Relaxed surfaces of SmAsS (Pnma)

Miller indices refer to the conventional cell with roughly a = 17.1 Å, b = 3.9 Å, c = 3.9 Å. A slab's termination, or an adsorbate's site, needn't be the most stable one. Unless it was free, the lattice is the bulk crystal's, which may come from another functional.

A (100) slab (4 As, 4 S and 4 Sm atoms), relaxed in r2SCAN:
12
Lattice="3.8707 0 0 0 3.9206 0 0 0 30.5914" pbc="T T F"
S 0.968 0.938 7.658
Sm 2.903 2.889 8.469
As 2.903 0.816 10.937
As 0.968 3.097 10.994
Sm 0.968 1.036 13.486
S 2.903 2.986 14.203
S 0.968 1.026 16.389
Sm 2.903 2.996 17.105
As 2.903 1.136 19.597
As 0.968 2.777 19.654
Sm 0.968 0.929 22.123
S 2.903 2.898 22.934
